Relaxed point defects in AgAu2Sc3O6 (Cmcm)

Each is one defect in a periodic cell, named by the atoms that it adds and removes. Nearby atoms may have rearranged, and its site needn't be the most stable one. Unless it was free, the lattice is the bulk crystal's, which may come from another functional.

Au in place of one O atom (Ag6Au13O35Sc18, charge +3), loosely relaxed in r2SCAN:
72
Lattice="-9.6595 0 0 -4.8297 8.3699 0 0 0 -12.2829" pbc="T T T"
Sc -9.684 5.569 -12.25
Sc -8.113 8.36 -12.268
Sc -1.629 2.773 -12.249
O -4.84 4.66 -11.357
O -9.686 1.847 -11.334
O -8.069 4.613 -11.271
O -11.328 4.658 -11.26
O -12.859 7.442 -11.297
O -9.729 7.414 -11.333
O -6.481 7.44 -11.255
O -3.253 1.87 -11.208
Au -7.078 1.514 -10.031
Ag -4.58 5.301 -9.333
Au -12.755 7.487 -9.27
Au -3.248 1.82 -9.176
Ag -9.826 1.874 -9.232
Au -11.281 4.628 -9.238
Au -8.067 4.6 -9.243
Ag -9.663 7.398 -9.242
Au -6.503 7.464 -9.228
Au -5.698 3.091 -8.693
O -12.847 7.409 -7.258
O -9.661 1.791 -7.152
O -3.254 1.811 -7.154
O -4.865 4.503 -7.191
O -11.288 4.59 -7.227
O -8.043 4.576 -7.219
O -9.658 7.381 -7.157
O -6.465 7.389 -7.213
O -6.43 1.821 -7.042
Sc -1.587 2.721 -6.158
Sc -9.667 5.525 -6.176
Sc -3.236 5.516 -6.187
Sc -11.236 8.318 -6.156
Sc -4.839 8.313 -6.159
Sc -8.083 2.705 -6.095
Sc -6.443 5.525 -6.135
Sc -8.074 8.3 -6.141
Sc -4.841 2.691 -5.889
O -9.677 3.689 -5.199
O -11.31 6.43 -5.166
O -4.826 6.444 -5.237
O -8.07 0.833 -5.103
O -4.812 0.819 -5.098
O -1.618 0.86 -5.119
O -6.477 3.705 -5.051
O -3.182 3.694 -5.112
O -8.048 6.429 -5.123
Au -8.049 0.893 -3.073
Au -1.638 0.888 -3.08
Ag -9.731 3.733 -3.118
Au -3.211 3.694 -3.089
Au -11.295 6.451 -3.143
Au -8.059 6.469 -3.08
Ag -4.848 6.509 -3.126
Ag -4.832 0.87 -3.009
Au -6.471 3.665 -3.021
O -3.221 3.691 -1.05
O -11.288 6.432 -1.102
O -8.042 0.936 -1.015
O -1.682 0.926 -1.032
O -6.471 3.641 -0.966
O -9.749 3.744 -1.017
O -8.084 6.499 -1.033
O -4.863 6.534 -1.013
O -4.909 0.99 -0.892
Sc -8.214 2.839 -0.182
Sc -11.275 8.225 -0.209
Sc -4.758 2.856 -0.06
Sc -6.451 5.583 -0.056
Sc -3.277 5.572 -0.075
Sc -4.888 8.368 -0.061

Au in place of one O atom (Ag6Au13O35Sc18, charge -1), loosely relaxed in r2SCAN:
72
Lattice="-9.6595 0 0 -4.8297 8.3699 0 0 0 -12.2829" pbc="T T T"
Sc -11.261 2.913 -12.189
Sc -6.424 5.683 -12.2
Sc -6.403 0.081 -11.947
O -9.645 1.971 -11.367
O -4.758 4.772 -11.378
O -9.548 7.449 -11.409
O -3.23 1.979 -11.307
O -11.276 4.81 -11.287
O -8.15 4.807 -11.326
O -6.45 7.575 -11.269
O -12.987 7.494 -11.24
Au -6.52 2.528 -10.505
Ag -9.584 1.849 -9.258
Au -8.039 4.539 -9.284
Ag -4.753 4.637 -9.266
Au -3.261 1.845 -9.249
Au -11.276 4.701 -9.249
Ag -9.192 6.941 -9.227
Au -13.057 7.355 -9.183
Au -6.407 7.483 -9.23
Au -6.011 0.563 -8.989
O -9.646 1.763 -7.153
O -3.24 1.782 -7.19
O -8.061 4.546 -7.236
O -4.826 4.549 -7.161
O -11.288 4.616 -7.21
O -6.461 7.409 -7.195
O -12.93 7.358 -7.131
O -6.473 1.828 -6.976
O -9.633 7.321 -7.003
Sc -6.426 5.508 -6.253
Sc -1.603 2.716 -6.25
Sc -8.066 2.697 -6.114
Sc -4.868 2.706 -6.133
Sc -9.675 5.51 -6.112
Sc -3.263 5.509 -6.144
Sc -11.252 8.317 -6.139
Sc -8.093 8.3 -6.101
Sc -4.845 8.303 -6.114
O -9.704 3.647 -5.195
O -4.877 6.431 -5.189
O -4.813 0.869 -5.103
O -1.627 0.89 -5.118
O -3.198 3.642 -5.142
O -6.466 3.724 -5.125
O -11.316 6.416 -5.078
O -8.003 6.397 -5.129
O -8.09 0.832 -5.042
Au -1.631 0.961 -3.088
Ag -9.751 3.736 -3.134
Au -3.19 3.739 -3.124
Au -6.461 3.782 -3.113
Au -8.001 6.505 -3.11
Ag -4.888 6.531 -3.106
Au -11.321 6.562 -3.05
Au -8.024 0.925 -3.009
Ag -4.895 0.935 -3.014
O -1.623 1.06 -1.058
O -9.761 3.845 -1.071
O -3.136 3.848 -1.095
O -6.454 3.866 -1.089
O -7.973 6.596 -1.093
O -7.948 0.998 -0.961
O -4.875 6.633 -1.021
O -11.31 6.723 -1.015
O -4.935 1.052 -0.907
Sc -8.145 2.939 -0.259
Sc -4.776 2.962 -0.219
Sc -9.672 5.723 -0.161
Sc -9.666 0.111 -0.06
Sc -3.259 0.112 -0.067
Sc -12.903 5.728 -0.081

Au in place of one O atom (Ag6Au13O35Sc18, charge -3), loosely relaxed in r2SCAN:
72
Lattice="-9.6595 0 0 -4.8297 8.3699 0 0 0 -12.2829" pbc="T T T"
Sc -9.736 5.462 -12.154
Sc -4.864 2.723 -12.003
Sc -4.819 8.25 -12.007
O -12.813 7.174 -11.594
O -4.853 4.675 -11.484
O -9.783 1.869 -11.384
O -9.732 7.332 -11.356
O -11.396 4.53 -11.295
O -8.093 4.547 -11.279
O -6.585 7.308 -11.263
O -3.169 1.714 -11.239
Au -6.832 1.395 -10.393
Au -11.34 4.641 -9.252
Ag -4.318 5.556 -9.269
Au -3.101 1.718 -9.18
Ag -9.795 2.229 -9.238
Au -8.006 4.615 -9.225
Ag -9.683 7.439 -9.247
Au -6.595 7.38 -9.196
Au -13.488 8.148 -9.233
Au -5.447 3.202 -9.12
O -11.295 4.639 -7.203
O -7.99 4.641 -7.172
O -3.139 1.812 -7.127
O -9.646 1.926 -7.092
O -6.507 7.406 -7.135
O -9.635 7.471 -7.134
O -6.469 1.83 -7.004
O -4.8 4.683 -6.952
O -12.763 7.389 -6.975
Sc -9.64 5.58 -6.272
Sc -14.437 8.355 -6.327
Sc -4.841 2.77 -6.215
Sc -6.415 0.019 -6.098
Sc -11.22 2.784 -6.094
Sc -8.027 2.767 -6.108
Sc -6.389 5.57 -6.078
Sc -8.05 8.36 -6.058
Sc -3.232 5.603 -6.047
O -9.649 3.786 -5.174
O -8.103 0.921 -5.077
O -4.771 0.942 -5.09
O -1.56 0.901 -5.097
O -3.177 3.668 -5.079
O -11.164 6.452 -5.116
O -8.068 6.472 -5.097
O -4.853 6.595 -5.134
O -6.44 3.721 -5.033
Au -8.113 0.897 -3.066
Au -1.617 0.855 -3.064
Au -3.256 3.594 -3.07
Ag -9.682 3.716 -3.11
Au -11.198 6.378 -3.133
Au -8.095 6.452 -3.071
Ag -4.954 6.585 -3.091
Ag -4.846 0.957 -3.011
Au -6.463 3.623 -3.006
O -3.337 3.487 -1.055
O -11.203 6.27 -1.143
O -4.989 6.52 -1.052
O -1.651 0.78 -1.035
O -8.134 0.855 -1.042
O -6.485 3.53 -0.964
O -9.74 3.688 -1.035
O -8.144 6.395 -1.048
O -4.903 0.943 -0.913
Sc -3.351 5.475 -0.276
Sc -11.33 8.146 -0.256
Sc -8.202 2.712 -0.127
Sc -1.67 2.674 -0.106
Sc -6.478 5.483 -0.065
Sc -8.131 8.268 -0.047

Au in place of one O atom (Ag6Au13O35Sc18, charge +2, atomic moments summing to 0.9 μB), loosely relaxed in r2SCAN:
72
Lattice="-9.6595 0 0 -4.8297 8.3699 0 0 0 -12.2829" pbc="T T T"
Sc -4.791 2.83 -12.272
Sc -1.641 2.765 -12.272
Sc -9.692 5.556 -12.259
Sc -8.116 8.351 -12.271
O -4.854 4.666 -11.359
O -9.713 1.84 -11.334
O -11.338 4.645 -11.268
O -8.081 4.631 -11.268
O -12.862 7.438 -11.296
O -9.731 7.402 -11.347
O -6.488 7.43 -11.256
O -3.235 1.848 -11.209
Au -6.9 1.473 -10.205
Ag -4.576 5.337 -9.323
Au -3.209 1.809 -9.172
Ag -9.726 1.855 -9.236
Au -11.289 4.62 -9.24
Au -8.075 4.622 -9.231
Ag -9.678 7.405 -9.248
Au -12.756 7.534 -9.248
Au -6.508 7.461 -9.226
Au -5.681 3.095 -8.76
O -4.866 4.514 -7.162
O -11.292 4.596 -7.222
O -8.047 4.592 -7.204
O -12.853 7.422 -7.235
O -9.665 7.39 -7.155
O -6.466 7.395 -7.205
O -9.657 1.799 -7.149
O -3.243 1.816 -7.148
O -6.439 1.821 -7.022
Sc -1.589 2.732 -6.155
Sc -9.672 5.532 -6.173
Sc -3.245 5.518 -6.188
Sc -4.84 8.322 -6.156
Sc -8.074 2.715 -6.107
Sc -6.442 5.529 -6.136
Sc -11.242 8.337 -6.144
Sc -8.077 8.308 -6.143
Sc -4.853 2.703 -5.927
O -9.68 3.695 -5.194
O -11.31 6.435 -5.162
O -4.829 6.456 -5.227
O -8.081 0.842 -5.093
O -4.804 0.831 -5.098
O -1.619 0.869 -5.119
O -3.188 3.694 -5.102
O -8.053 6.44 -5.122
O -6.478 3.714 -5.044
Au -8.063 0.895 -3.068
Au -1.641 0.887 -3.082
Ag -9.722 3.721 -3.113
Au -3.229 3.685 -3.077
Au -11.3 6.44 -3.143
Au -8.063 6.47 -3.083
Ag -4.856 6.508 -3.122
Ag -4.825 0.888 -3.014
Au -6.477 3.664 -3.013
O -11.299 6.412 -1.107
O -8.059 0.933 -1.018
O -1.682 0.91 -1.038
O -6.477 3.628 -0.96
O -9.739 3.727 -1.012
O -3.257 3.671 -1.036
O -8.091 6.493 -1.04
O -4.871 6.533 -1.015
O -4.9 0.986 -0.905
Sc -11.278 8.225 -0.234
Sc -8.205 2.825 -0.128
Sc -6.458 5.573 -0.053
Sc -3.291 5.561 -0.069
Sc -4.889 8.361 -0.041

Au in place of one O atom (Ag6Au13O35Sc18, charge -2, atomic moments summing to 0.7 μB), loosely relaxed in r2SCAN:
72
Lattice="-9.6595 0 0 -4.8297 8.3699 0 0 0 -12.2829" pbc="T T T"
Sc -9.723 5.523 -12.248
Sc -11.342 8.23 -12.186
Sc -4.822 2.816 -12.132
O -4.802 4.753 -11.522
O -13.007 7.251 -11.522
O -9.735 1.809 -11.365
O -11.376 4.616 -11.313
O -8.113 4.619 -11.289
O -9.671 7.339 -11.3
O -6.517 7.404 -11.264
O -3.185 1.78 -11.237
Au -6.584 1.838 -10.285
Ag -4.112 6.032 -9.598
Au -11.328 4.587 -9.261
Au -3.19 1.711 -9.185
Ag -9.653 1.82 -9.246
Au -8.095 4.565 -9.239
Ag -9.641 7.391 -9.182
Au -6.545 7.423 -9.221
Au -5.251 3.665 -9.05
Au -12.371 8.202 -8.95
O -8.087 4.545 -7.191
O -11.334 4.568 -7.212
O -6.518 7.371 -7.183
O -3.239 1.724 -7.141
O -9.688 1.764 -7.124
O -9.677 7.361 -7.068
O -6.496 1.771 -6.992
O -4.838 4.575 -7.016
O -12.92 7.302 -6.995
Sc -4.901 2.679 -6.152
Sc -1.621 2.699 -6.181
Sc -9.703 5.484 -6.196
Sc -6.461 5.48 -6.185
Sc -4.864 8.275 -6.169
Sc -8.081 2.68 -6.119
Sc -3.288 5.491 -6.069
Sc -11.297 8.309 -6.102
Sc -8.119 8.278 -6.052
O -9.719 3.656 -5.188
O -4.931 6.445 -5.171
O -8.135 0.835 -5.053
O -4.843 0.846 -5.062
O -1.642 0.844 -5.104
O -3.216 3.585 -5.108
O -6.504 3.671 -5.067
O -11.268 6.379 -5.097
O -8.08 6.383 -5.111
Ag -5.02 6.5 -3.152
Au -1.674 0.859 -3.081
Au -3.243 3.586 -3.099
Ag -9.717 3.673 -3.112
Au -11.257 6.423 -3.097
Au -8.106 6.43 -3.082
Au -8.084 0.88 -3.035
Ag -4.922 0.919 -2.961
Au -6.493 3.637 -3.034
O -1.697 0.874 -1.059
O -3.253 3.565 -1.082
O -11.224 6.475 -1.088
O -8.114 6.46 -1.055
O -5.012 6.538 -1.131
O -8.044 0.902 -1.006
O -6.486 3.621 -0.992
O -9.729 3.7 -1.022
O -4.959 0.953 -0.85
Sc -3.334 5.563 -0.364
Sc -8.164 2.766 -0.097
Sc -1.644 2.743 -0.001
Sc -6.479 5.535 -0.023
Sc -8.15 8.33 -0.042
Sc -4.876 8.317 -0.018

Au in place of one O atom (Ag6Au13O35Sc18, charge -4, atomic moments summing to 0.7 μB), loosely relaxed in r2SCAN:
72
Lattice="-9.6595 0 0 -4.8297 8.3699 0 0 0 -12.2829" pbc="T T T"
Sc -9.741 5.466 -12.168
Sc -4.876 2.723 -11.993
Sc -4.827 8.249 -12.022
O -12.828 7.179 -11.567
O -9.809 1.842 -11.471
O -4.866 4.679 -11.49
O -11.397 4.525 -11.306
O -8.09 4.565 -11.33
O -9.731 7.325 -11.334
O -6.585 7.303 -11.27
O -3.162 1.722 -11.248
Au -6.889 1.515 -10.366
Ag -9.679 2.346 -9.258
Au -11.336 4.633 -9.261
Ag -4.271 5.616 -9.267
Au -3.066 1.707 -9.182
Au -7.972 4.601 -9.236
Au -6.581 7.368 -9.197
Ag -9.645 7.45 -9.232
Au -13.523 8.203 -9.231
Au -5.365 3.236 -9.123
O -11.282 4.62 -7.21
O -3.137 1.804 -7.121
O -7.982 4.643 -7.14
O -6.511 7.389 -7.128
O -9.645 7.457 -7.121
O -6.462 1.81 -6.983
O -9.661 1.897 -7.031
O -12.755 7.396 -6.975
O -4.825 4.652 -6.942
Sc -9.641 5.565 -6.267
Sc -14.439 8.342 -6.33
Sc -4.845 2.753 -6.207
Sc -6.421 0.006 -6.071
Sc -11.221 2.766 -6.084
Sc -8.033 2.753 -6.122
Sc -6.395 5.554 -6.064
Sc -3.235 5.589 -6.103
Sc -8.054 8.349 -6.073
O -9.648 3.782 -5.167
O -8.1 0.907 -5.065
O -4.765 0.926 -5.077
O -1.576 0.88 -5.097
O -3.178 3.672 -5.086
O -11.182 6.424 -5.113
O -8.073 6.472 -5.092
O -4.842 6.575 -5.139
O -6.448 3.703 -5.024
Au -1.639 0.837 -3.073
Au -8.106 0.882 -3.062
Au -3.268 3.609 -3.079
Ag -9.689 3.719 -3.114
Au -11.215 6.382 -3.126
Au -8.104 6.458 -3.071
Ag -4.937 6.57 -3.099
Ag -4.834 0.945 -2.998
Au -6.463 3.617 -3.005
O -1.689 0.762 -1.054
O -3.355 3.504 -1.066
O -9.754 3.706 -1.054
O -11.212 6.306 -1.134
O -8.153 6.415 -1.055
O -4.982 6.521 -1.062
O -8.116 0.839 -1.045
O -6.48 3.526 -0.973
O -4.907 0.931 -0.905
Sc -3.35 5.482 -0.258
Sc -11.333 8.173 -0.175
Sc -8.217 2.71 -0.145
Sc -1.682 2.668 -0.137
Sc -6.484 5.482 -0.08
Sc -8.137 8.27 -0.028

Au in place of one Sc atom (Ag6Au13O36Sc17, charge -2), relaxed in r2SCAN:
72
Lattice="-9.6595 0 0 -4.8297 8.3699 0 0 0 -12.2829" pbc="T T T"
Sc -9.657 5.575 -12.263
Au -9.657 0.018 -12.221
Sc -6.418 5.606 -12.191
Sc -3.24 5.606 -12.205
O -9.66 7.417 -11.354
O -9.65 1.924 -11.334
O -11.246 4.583 -11.265
O -8.074 4.577 -11.264
O -6.464 1.881 -11.242
O -3.193 1.881 -11.24
O -4.826 4.622 -11.246
O -12.445 7.212 -11.051
O -6.886 7.213 -11.05
Ag -9.651 1.838 -9.265
Ag -9.664 7.433 -9.26
Au -6.445 1.876 -9.224
Au -3.214 1.885 -9.221
Au -11.258 4.611 -9.234
Au -8.057 4.616 -9.235
Ag -4.835 4.632 -9.165
Au -12.725 7.351 -9.109
Au -6.59 7.356 -9.11
O -9.658 1.835 -7.171
O -6.423 1.869 -7.18
O -3.236 1.871 -7.179
O -11.299 4.671 -7.182
O -8.018 4.671 -7.183
O -4.827 4.645 -7.065
O -12.88 7.421 -7.098
O -9.658 7.432 -7.14
O -6.435 7.425 -7.1
Sc -3.246 -0.001 -6.15
Sc -11.244 2.793 -6.211
Sc -8.073 2.792 -6.206
Sc -9.658 5.581 -6.181
Sc -11.242 8.367 -6.153
Sc -4.829 2.787 -6.112
Sc -6.414 5.578 -6.081
Sc -3.244 5.577 -6.073
Sc -4.829 8.368 -6.141
O -8.046 0.941 -5.195
O -4.83 0.933 -5.159
O -1.614 0.945 -5.195
O -9.66 3.726 -5.221
O -6.468 3.697 -5.108
O -3.19 3.697 -5.106
O -11.251 6.501 -5.114
O -8.065 6.502 -5.115
O -4.831 6.533 -5.109
Au -7.897 1.008 -3.185
Au -1.765 1.014 -3.183
Ag -9.652 3.736 -3.122
Au -6.427 3.753 -3.058
Au -3.234 3.757 -3.055
Au -11.275 6.479 -3.073
Au -8.045 6.489 -3.071
Ag -4.825 0.932 -3.036
Ag -4.838 6.569 -3.004
O -7.613 1.14 -1.246
O -2.026 1.139 -1.241
O -11.294 6.476 -1.055
O -8.026 6.475 -1.054
O -9.662 3.739 -1.044
O -6.408 3.785 -1.029
O -3.246 3.779 -1.025
O -4.828 0.948 -0.941
O -4.836 6.497 -0.919
Sc -8.067 2.755 -0.108
Sc -1.59 2.755 -0.09
Sc -4.832 2.785 -0.021
Sc -11.278 8.363 -0.005
Sc -8.04 8.365 -0.013

Au in place of one Sc atom (Ag6Au13O36Sc17, charge -1, atomic moments summing to 0.9 μB), relaxed in r2SCAN:
72
Lattice="-9.6595 0 0 -4.8297 8.3699 0 0 0 -12.2829" pbc="T T T"
Sc -3.244 5.59 -12.263
Sc -6.436 5.592 -12.188
Sc -8.064 8.35 -12.238
O -9.63 1.886 -11.331
O -6.448 1.878 -11.253
O -11.273 4.634 -11.258
O -8.081 4.592 -11.26
O -4.813 4.637 -11.265
O -9.703 7.412 -11.333
O -3.191 1.881 -11.232
O -12.727 7.385 -11.19
O -6.818 7.238 -11.06
Ag -9.64 1.811 -9.251
Au -6.437 1.87 -9.229
Au -3.204 1.88 -9.204
Au -11.277 4.636 -9.225
Au -8.064 4.614 -9.228
Ag -4.825 4.636 -9.174
Au -12.828 7.421 -9.189
Ag -9.69 7.421 -9.239
Au -6.588 7.364 -9.105
O -9.666 1.837 -7.157
O -6.427 1.871 -7.188
O -3.221 1.861 -7.165
O -11.292 4.662 -7.182
O -8.024 4.667 -7.182
O -12.875 7.428 -7.161
O -4.831 4.638 -7.079
O -9.648 7.432 -7.13
O -6.45 7.439 -7.096
Sc -11.244 2.787 -6.179
Sc -8.073 2.789 -6.193
Sc -9.658 5.581 -6.168
Sc -11.243 8.367 -6.171
Sc -3.244 0 -6.114
Sc -4.83 2.786 -6.12
Sc -6.416 5.578 -6.097
Sc -3.243 5.58 -6.113
Sc -4.829 8.368 -6.145
O -8.04 0.929 -5.193
O -4.84 0.936 -5.156
O -9.657 3.728 -5.209
O -1.612 0.941 -5.128
O -6.464 3.701 -5.108
O -3.195 3.706 -5.108
O -11.267 6.505 -5.122
O -8.061 6.494 -5.099
O -4.822 6.53 -5.136
Au -7.901 1.005 -3.183
Au -1.66 0.949 -3.1
Ag -9.662 3.73 -3.114
Au -3.211 3.733 -3.065
Au -6.426 3.753 -3.062
Au -11.285 6.489 -3.084
Au -8.053 6.497 -3.059
Ag -4.798 0.946 -3.047
Ag -4.85 6.547 -3.043
O -7.666 1.132 -1.228
O -1.764 0.984 -1.099
O -11.296 6.49 -1.056
O -4.784 0.956 -0.954
O -9.673 3.733 -1.022
O -3.214 3.735 -1.031
O -6.406 3.777 -1.029
O -8.038 6.492 -1.034
O -4.858 6.48 -0.963
Sc -8.05 2.777 -0.098
Au -9.658 0 -0.008
Sc -6.423 0.02 -0.046
Sc -11.243 2.78 -0.025
Sc -4.825 2.796 -0.001
Sc -9.661 5.574 -0.007

Sc in place of one Ag atom (Ag15Au32O96Sc49, charge +2), relaxed in r2SCAN:
192
Lattice="-9.6595 -11.1599 0 9.6595 -11.1599 0 -9.6595 0 12.2829" pbc="T T T"
Sc -3.25 -16.739 0.003
Sc 3.25 -16.736 0.004
Sc -1.586 -13.951 0.001
Sc 1.589 -13.952 0
Sc -4.828 -13.95 -0.001
Sc -3.243 -11.161 -0.001
Sc 0 -11.163 0.008
Sc -4.824 -8.369 0.005
Sc -1.584 -8.372 0.008
Sc 1.582 -8.372 0.006
Sc 4.821 -8.37 0.006
Sc -3.239 -5.581 0.001
Sc -0.001 -5.585 0.002
Sc 3.239 -5.58 0.003
Sc -1.585 -2.798 0.003
Sc 1.587 -2.8 0.004
O -1.612 -17.694 1.044
O 1.613 -17.695 1.044
O -6.455 -14.866 1.04
O -3.207 -14.883 1.039
O 0.001 -14.909 0.978
O 3.21 -14.882 1.039
O -8.059 -12.062 1.046
O -4.84 -12.101 0.979
O -1.627 -12.087 1.036
O 1.627 -12.088 1.035
O 4.84 -12.101 0.979
O -6.483 -9.291 1.046
O -3.219 -9.294 1.039
O -0.001 -9.317 0.98
O 3.217 -9.296 1.038
O 6.481 -9.289 1.045
O -4.832 -6.526 0.981
O -1.624 -6.503 1.036
O 1.623 -6.503 1.036
O 4.832 -6.526 0.981
O -3.202 -3.707 1.039
O 0.001 -3.731 0.98
O -1.601 -0.902 1.045
O 0.002 -20.47 1.09
Au -3.129 -20.451 3.07
Ag -4.846 -17.675 3.07
Au -1.582 -17.734 3.07
Au -3.199 -14.895 3.072
Ag 0.001 -14.87 3.071
Au 3.2 -14.893 3.072
Au -6.46 -14.85 3.072
Ag -4.812 -12.112 3.072
Au -1.624 -12.084 3.071
Au 1.623 -12.085 3.071
Ag 4.812 -12.11 3.072
Au -11.235 -12.016 3.071
Au -8.086 -12.021 3.071
Sc -9.638 -9.298 3.069
Au -6.53 -9.289 3.071
Au -3.232 -9.296 3.07
Ag -0.001 -9.316 3.07
Au 3.228 -9.297 3.07
Au -8.077 -6.578 3.07
Ag -4.812 -6.514 3.07
Au -1.622 -6.502 3.07
Au 1.621 -6.503 3.07
Ag -0.001 -3.755 3.071
Au -3.198 -3.694 3.072
O -9.658 -9.31 5.049
O -3.178 -20.448 5.095
O -8.037 -17.662 5.105
O -1.613 -17.692 5.096
O -6.455 -14.863 5.103
O -3.209 -14.88 5.104
O -11.262 -12.061 5.097
O -8.06 -12.061 5.097
O -1.628 -12.086 5.107
O 1.626 -12.087 5.107
O -6.484 -9.29 5.095
O -3.221 -9.294 5.101
O 3.216 -9.296 5.102
O -8.047 -6.534 5.097
O -1.625 -6.502 5.105
O -6.45 -3.719 5.104
O -3.203 -3.705 5.104
O -4.829 -17.684 5.159
O -9.66 -14.889 5.163
O 0.001 -14.906 5.165
O -4.84 -12.1 5.164
O -0.002 -9.316 5.16
O -4.833 -6.524 5.16
O -4.82 -0.941 5.164
Sc -4.839 -19.529 6.133
Sc -6.422 -16.739 6.137
Sc -3.251 -16.737 6.137
Sc -11.245 -13.956 6.14
Sc -8.073 -13.958 6.14
Sc -4.829 -13.948 6.146
Sc -1.587 -13.949 6.142
Sc 1.588 -13.95 6.144
Sc -12.906 -11.161 6.146
Sc -6.415 -11.164 6.148
Sc -3.244 -11.16 6.143
Sc -0.001 -11.161 6.135
Sc 3.242 -11.163 6.144
Sc -4.825 -8.368 6.135
Sc -1.585 -8.371 6.131
Sc 1.581 -8.372 6.133
Sc -9.66 -5.577 6.146
Sc -6.41 -5.574 6.136
Sc -3.239 -5.58 6.141
Sc -0.001 -5.585 6.139
Sc -4.826 -2.788 6.147
Sc -9.661 -11.181 6.193
Sc -11.27 -8.358 6.197
Sc -8.049 -8.358 6.202
O -4.819 -21.371 7.108
O -4.831 -15.798 7.109
O -9.659 -13.003 7.118
O 0 -13.01 7.109
O -4.843 -10.21 7.108
O -9.66 -7.448 7.112
O -0.002 -7.429 7.108
O -4.83 -4.638 7.11
O -6.449 -18.608 7.167
O -3.211 -18.607 7.177
O -8.04 -15.812 7.174
O -1.623 -15.831 7.169
O -12.856 -13.018 7.172
O -6.462 -13.021 7.171
O -3.212 -13.027 7.177
O -11.265 -10.226 7.172
O -8.056 -10.228 7.172
O -1.624 -10.235 7.173
O 1.623 -10.236 7.173
O -6.449 -7.446 7.178
O -3.213 -7.449 7.168
O -8.038 -4.671 7.17
O -1.621 -4.652 7.175
O -6.446 -1.869 7.177
Ag -9.66 -18.587 9.204
Au -6.448 -18.61 9.203
Au -11.28 -15.823 9.215
Au -8.04 -15.826 9.214
Ag -4.831 -15.796 9.212
Au -12.864 -13.024 9.212
Ag -9.659 -13.02 9.22
Au -6.454 -13.027 9.212
Au -3.204 -13.025 9.215
Ag 0 -13.02 9.205
Ag -14.49 -10.217 9.212
Au -11.272 -10.233 9.217
Au -8.048 -10.235 9.217
Ag -4.831 -10.217 9.212
Au -1.614 -10.233 9.207
Au 1.612 -10.235 9.207
Au -12.873 -7.45 9.218
Au -3.214 -7.45 9.204
Ag -9.66 -7.426 9.219
Au -6.448 -7.45 9.219
Au -11.28 -4.663 9.21
Au -8.039 -4.666 9.21
Ag -4.831 -4.636 9.213
Au -6.453 -1.866 9.215
O -6.449 -18.607 11.245
O -12.871 -13.029 11.25
O -6.446 -13.031 11.25
O -3.211 -7.449 11.245
O -11.28 -4.652 11.25
O -8.055 -21.389 11.252
O -9.66 -18.609 11.311
O -14.489 -15.798 11.316
O -11.281 -15.831 11.255
O -8.038 -15.831 11.255
O -4.829 -15.798 11.314
O -16.121 -13.023 11.255
O -9.658 -13.012 11.317
O -3.196 -13.02 11.255
O -14.502 -10.212 11.316
O -11.283 -10.238 11.251
O -8.036 -10.238 11.251
O -4.818 -10.213 11.316
O -1.605 -10.228 11.252
O -12.872 -7.45 11.255
O -9.661 -7.429 11.315
O -6.449 -7.449 11.256
O -8.04 -4.653 11.25
O -9.658 -1.845 11.307
Sc -11.27 -19.519 12.226
Sc -8.048 -19.519 12.222
Sc -0.001 -11.182 12.231
Sc -9.659 -16.739 12.278
Sc -4.825 -13.95 12.281
Sc -16.074 -11.165 12.277
Sc -6.417 -11.164 12.281
Sc -3.246 -11.162 12.279
